Relaxed structures: Pm-3m ScPt3(100) on Fm-3m CaS(100)

5 cells of ScPt3(100) on 5 of CaS(100), with [01-2] along [01-3]; the film is strained by +1.1% and +1.1% in the plane and −1.0% along its normal. The learned potential PET-MAD placed the film on the substrate, for up to three pairs of terminations. DFT then relaxed up to 6 Å on each side of the interface, with the rest of the substrate held and the rest of the film rigid, and the same atoms of each slab alone.

The interface (35 Ca, 45 Pt, 35 S and 15 Sc atoms), relaxed in r2SCAN+rVV10:
130
Lattice="4.0193 8.0386 0 -8.0386 4.0193 0 0 0 43.2" pbc="T T F"
S -2.006 2.008 6.966
Ca -4.016 4.017 7.048
Ca 0.003 4.017 7.048
S -6.026 6.027 6.966
S -2.006 6.027 6.966
S 2.013 6.027 6.966
Ca -4.016 8.036 7.048
Ca 0.003 8.036 7.048
S -2.006 10.046 6.966
Ca -4.016 12.055 7.048
S 0 -0.001 9.841
Ca -2.007 2.009 9.806
S -4.019 4.019 9.841
S 0 4.019 9.841
Ca -6.027 6.028 9.806
Ca -2.007 6.028 9.806
Ca 2.012 6.028 9.806
S -4.019 8.038 9.841
S 0 8.038 9.841
Ca -2.007 10.047 9.806
Ca 0 0 12.664
S -2.01 2.01 12.664
Ca -4.019 4.019 12.664
Ca 0 4.019 12.664
S -6.029 6.029 12.664
S -2.01 6.029 12.664
S 2.01 6.029 12.664
Ca -4.019 8.039 12.664
Ca 0 8.039 12.664
S -2.01 10.048 12.664
S 0 0 15.506
Ca -2.01 2.01 15.506
S -4.019 4.019 15.506
S 0 4.019 15.506
Ca -6.029 6.029 15.506
Ca -2.01 6.029 15.506
Ca 2.01 6.029 15.506
S -4.019 8.039 15.506
S 0 8.039 15.506
Ca -2.01 10.048 15.506
Ca 0 0 18.348
S -2.01 2.01 18.348
Ca -4.019 4.019 18.348
Ca 0 4.019 18.348
S -6.029 6.029 18.348
S -2.01 6.029 18.348
S 2.01 6.029 18.348
Ca -4.019 8.039 18.348
Ca 0 8.039 18.348
S -2.01 10.048 18.348
Ca -1.999 2.013 21.196
S -8.019 4.037 21.174
S -4.021 4.042 21.187
S -0.009 4.049 21.192
Ca -6.037 6.05 21.206
Ca -2.028 6.058 21.206
Ca 2.009 6.058 21.154
S -4.037 8.05 21.157
S -0.011 8.05 21.166
Ca -2.013 10.058 21.155
S 1.989 6.092 23.941
S -1.959 1.994 24.006
Ca -4.028 3.992 23.999
Ca -0.009 4.082 24.017
Ca -4.064 8.15 23.964
Ca 0.015 8.079 23.994
S -2.007 10.06 23.952
Ca -3.998 12.036 24.022
S -2.082 6.122 24.146
S -6.039 6.064 24.174
Pt 2.617 6.076 26.303
Pt -2.55 9.736 26.298
Pt -2.895 6.908 26.378
Pt -5.726 7.292 26.375
Pt -1.018 1.03 26.5
Pt -6.104 4.519 26.463
Pt -0.119 6.528 26.563
Pt 0.273 9.405 26.58
Pt -0.566 3.728 26.695
Pt -3.308 4.104 26.682
Sc -1.355 8.176 28.341
Pt -4.125 8.552 28.258
Sc -3.787 11.345 28.26
Pt 0.67 2.071 28.417
Pt -5.029 2.95 28.424
Sc 1.141 4.922 28.372
Sc -4.566 5.779 28.369
Pt 1.489 7.724 28.403
Sc -2.17 2.487 28.516
Pt -1.731 5.374 28.476
Pt 2.698 6.128 30.324
Pt -2.959 6.965 30.34
Pt -5.753 7.349 30.327
Pt -2.571 9.756 30.324
Pt -0.937 0.884 30.362
Pt -0.517 3.73 30.368
Pt -3.367 4.146 30.37
Pt -6.179 4.53 30.358
Pt -0.122 6.552 30.36
Pt 0.235 9.351 30.362
Pt 0.666 2.123 32.291
Sc -2.151 2.523 32.291
Pt -4.961 2.927 32.291
Sc 1.065 4.935 32.291
Pt -1.746 5.338 32.291
Sc -4.562 5.739 32.291
Pt 1.47 7.75 32.291
Sc -1.347 8.15 32.291
Pt -4.157 8.554 32.291
Sc -3.758 11.366 32.291
Pt -0.94 0.919 34.269
Pt -0.54 3.731 34.268
Pt -3.352 4.134 34.269
Pt -6.167 4.535 34.268
Pt 2.675 6.143 34.268
Pt -0.136 6.546 34.269
Pt -2.952 6.947 34.268
Pt -5.763 7.349 34.269
Pt 0.264 9.358 34.268
Pt -2.548 9.761 34.269
Pt 0.666 2.126 36.184
Sc -2.148 2.524 36.244
Pt -4.961 2.93 36.184
Sc 1.067 4.936 36.244
Pt -1.745 5.341 36.184
Sc -4.56 5.74 36.244
Pt 1.47 7.753 36.184
Sc -1.345 8.151 36.244
Pt -4.157 8.557 36.184
Sc -3.756 11.367 36.244

The strained slab of Pm-3m ScPt3(100) alone (45 Pt and 15 Sc atoms), relaxed in r2SCAN+rVV10:
60
Lattice="4.0193 8.0386 0 -8.0386 4.0193 0 0 0 23.04" pbc="T T F"
Pt -0.952 0.953 6.665
Pt -0.551 3.767 6.665
Pt -3.364 4.169 6.665
Pt -6.178 4.571 6.665
Pt 2.665 6.179 6.665
Pt -0.149 6.58 6.665
Pt -2.962 6.982 6.665
Pt -5.776 7.384 6.665
Pt 0.253 9.394 6.665
Pt -2.56 9.796 6.665
Pt 0.655 2.159 8.537
Sc -2.159 2.561 8.478
Pt -4.973 2.963 8.537
Sc 1.057 4.973 8.478
Pt -1.757 5.375 8.537
Sc -4.57 5.777 8.479
Pt 1.458 7.786 8.537
Sc -1.354 8.188 8.478
Pt -4.169 8.59 8.537
Sc -3.766 11.404 8.479
Pt -0.953 0.954 10.481
Pt -0.551 3.767 10.481
Pt -3.365 4.169 10.481
Pt -6.178 4.571 10.481
Pt 2.664 6.178 10.481
Pt -0.149 6.581 10.481
Pt -2.963 6.982 10.481
Pt -5.776 7.385 10.481
Pt 0.252 9.394 10.481
Pt -2.561 9.796 10.481
Pt 0.656 2.16 12.424
Sc -2.161 2.56 12.424
Pt -4.971 2.964 12.424
Sc 1.055 4.972 12.424
Pt -1.756 5.375 12.424
Sc -4.572 5.776 12.424
Pt 1.46 7.787 12.424
Sc -1.357 8.187 12.424
Pt -4.167 8.591 12.424
Sc -3.768 11.403 12.424
Pt -0.95 0.956 14.401
Pt -0.55 3.769 14.401
Pt -3.362 4.171 14.401
Pt -6.177 4.572 14.401
Pt 2.665 6.18 14.401
Pt -0.146 6.583 14.401
Pt -2.962 6.984 14.401
Pt -5.773 7.387 14.401
Pt 0.254 9.396 14.401
Pt -2.558 9.798 14.401
Pt 0.656 2.163 16.316
Pt -4.971 2.967 16.316
Pt -1.755 5.378 16.316
Pt 1.46 7.79 16.316
Pt -4.167 8.594 16.316
Sc -2.159 2.561 16.377
Sc 1.057 4.973 16.377
Sc -4.57 5.777 16.377
Sc -1.355 8.188 16.377
Sc -3.766 11.404 16.377

The interface (35 Ca, 45 Pt, 35 S and 15 Sc atoms), relaxed in r2SCAN+rVV10:
130
Lattice="4.0193 8.0386 0 -8.0386 4.0193 0 0 0 43.2" pbc="T T F"
S -2.006 2.008 6.972
S -6.026 6.027 6.972
S -2.006 6.027 6.972
S 2.013 6.027 6.972
S -2.006 10.046 6.972
Ca -4.016 4.017 7.053
Ca 0.003 4.017 7.053
Ca -4.016 8.036 7.053
Ca 0.003 8.036 7.053
Ca -4.016 12.055 7.053
S 0 -0.001 9.846
Ca -2.007 2.009 9.812
S -4.019 4.019 9.846
S 0 4.019 9.846
Ca -6.027 6.028 9.812
Ca -2.007 6.028 9.812
Ca 2.012 6.028 9.812
S -4.019 8.038 9.846
S 0 8.038 9.846
Ca -2.007 10.047 9.812
Ca 0 0 12.669
S -2.01 2.01 12.669
Ca -4.019 4.019 12.669
Ca 0 4.019 12.669
S -6.029 6.029 12.669
S -2.01 6.029 12.669
S 2.01 6.029 12.669
Ca -4.019 8.039 12.669
Ca 0 8.039 12.669
S -2.01 10.048 12.669
S 0 0 15.511
Ca -2.01 2.01 15.511
S -4.019 4.019 15.511
S 0 4.019 15.511
Ca -6.029 6.029 15.511
Ca -2.01 6.029 15.511
Ca 2.01 6.029 15.511
S -4.019 8.039 15.511
S 0 8.039 15.511
Ca -2.01 10.048 15.511
Ca 0 0 18.353
S -2.01 2.01 18.353
Ca -4.019 4.019 18.353
Ca 0 4.019 18.353
S -6.029 6.029 18.353
S -2.01 6.029 18.353
S 2.01 6.029 18.353
Ca -4.019 8.039 18.353
Ca 0 8.039 18.353
S -2.01 10.048 18.353
Ca -2.009 10.048 21.073
S -0.006 0.018 21.165
Ca -2.001 2.006 21.235
S -4 4.027 21.165
Ca -6.025 6.036 21.235
Ca -2.012 6.021 21.235
Ca 2.003 6.032 21.235
S -4.037 8.031 21.165
S 0.008 8.02 21.165
S 0.001 4.019 21.254
S -2.007 10.048 23.732
Ca -4.103 3.926 23.938
Ca -3.931 8.132 23.939
Ca -0.091 8.124 23.938
Ca -3.924 11.971 23.938
S -2.001 1.928 24.247
Ca 0.002 4.019 24.152
S -5.946 6.036 24.247
S -2.088 6.022 24.247
S 2.005 6.11 24.247
Pt -3.253 1.629 26.424
Pt -5.646 4.782 26.424
Pt -2.387 7.274 26.424
Sc -2.007 10.047 26.416
Pt -4.78 10.427 26.424
Sc -0.466 1.348 26.689
Sc -2.668 4.488 26.689
Sc 0.472 6.69 26.688
Sc -5.364 7.568 26.689
Pt 0.003 4.019 26.888
Pt -4.453 3.244 28.398
Pt -0.771 8.474 28.398
Pt -3.58 8.812 28.398
Pt -3.242 11.621 28.398
Pt -4.016 6.028 28.463
Pt 2.013 8.038 28.463
Pt -1.678 2.788 28.587
Pt 1.684 5.249 28.587
Pt -1.227 5.699 28.587
Pt -6.805 6.357 28.587
Sc -2.006 10.047 30.422
Sc -0.415 1.168 30.481
Pt 0.003 4.019 30.486
Sc -2.848 4.437 30.481
Pt -5.636 4.78 30.468
Sc 0.422 6.869 30.481
Pt -2.396 7.277 30.468
Sc -5.184 7.62 30.481
Pt 0.765 9.658 30.468
Pt -4.777 10.437 30.468
Pt -1.605 2.813 32.415
Pt -4.418 3.215 32.414
Pt -7.232 3.617 32.415
Pt 1.611 5.224 32.415
Pt -1.203 5.626 32.414
Pt -4.016 6.028 32.415
Pt -6.83 6.43 32.414
Pt 2.013 8.038 32.414
Pt -0.801 8.44 32.415
Pt -3.614 8.841 32.414
Sc -0.395 1.206 34.419
Pt -3.212 1.606 34.355
Pt 0.003 4.017 34.355
Sc -2.806 4.422 34.419
Pt -5.624 4.821 34.355
Sc 0.409 6.833 34.419
Pt -2.409 7.233 34.355
Sc -5.218 7.637 34.419
Sc -2.003 10.049 34.419
Pt -4.82 10.448 34.355
Pt -1.602 2.812 36.242
Pt -4.415 3.214 36.241
Pt -7.229 3.616 36.242
Pt 1.613 5.224 36.242
Pt -1.199 5.625 36.241
Pt -4.014 6.027 36.242
Pt -6.826 6.429 36.241
Pt 2.016 8.037 36.241
Pt -0.798 8.439 36.242
Pt -3.611 8.841 36.241

The strained slab of Pm-3m ScPt3(100) alone (45 Pt and 15 Sc atoms), relaxed in r2SCAN+rVV10:
60
Lattice="4.0193 8.0386 0 -8.0386 4.0193 0 0 0 23.04" pbc="T T F"
Sc -0.399 1.204 6.722
Sc -2.81 4.42 6.722
Sc 0.405 6.831 6.722
Sc -5.222 7.635 6.722
Sc -2.007 10.047 6.722
Pt -3.212 1.606 6.757
Pt 0.003 4.018 6.757
Pt -5.624 4.822 6.757
Pt -2.409 7.233 6.757
Pt -4.82 10.449 6.757
Pt -1.605 2.812 8.646
Pt -4.418 3.214 8.646
Pt -7.232 3.616 8.646
Pt 1.611 5.224 8.646
Pt -1.203 5.626 8.646
Pt -4.016 6.028 8.646
Pt -6.83 6.429 8.646
Pt 2.013 8.037 8.646
Pt -0.801 8.439 8.646
Pt -3.614 8.841 8.646
Sc -0.399 1.204 10.602
Pt -3.212 1.606 10.602
Pt 0.003 4.018 10.602
Sc -2.811 4.42 10.602
Pt -5.624 4.822 10.602
Sc 0.405 6.831 10.602
Pt -2.409 7.233 10.602
Sc -5.222 7.635 10.602
Sc -2.007 10.047 10.602
Pt -4.82 10.449 10.602
Pt -1.605 2.812 12.547
Pt -4.418 3.214 12.546
Pt -7.232 3.616 12.547
Pt 1.611 5.224 12.547
Pt -1.203 5.625 12.546
Pt -4.016 6.027 12.547
Pt -6.83 6.429 12.546
Pt 2.012 8.037 12.546
Pt -0.801 8.439 12.547
Pt -3.615 8.841 12.546
Pt 0.003 4.016 14.487
Pt -5.624 4.82 14.487
Pt -2.409 7.232 14.487
Pt 0.806 9.643 14.487
Pt -4.821 10.447 14.487
Sc -0.395 1.206 14.551
Sc -2.807 4.421 14.551
Sc 0.409 6.833 14.551
Sc -5.218 7.636 14.551
Sc -2.003 10.048 14.551
Pt -1.602 2.811 16.374
Pt -4.415 3.213 16.373
Pt -7.23 3.615 16.374
Pt 1.613 5.223 16.374
Pt -1.2 5.625 16.373
Pt -4.014 6.027 16.374
Pt -6.827 6.429 16.373
Pt 2.016 8.036 16.373
Pt -0.799 8.438 16.374
Pt -3.611 8.84 16.373
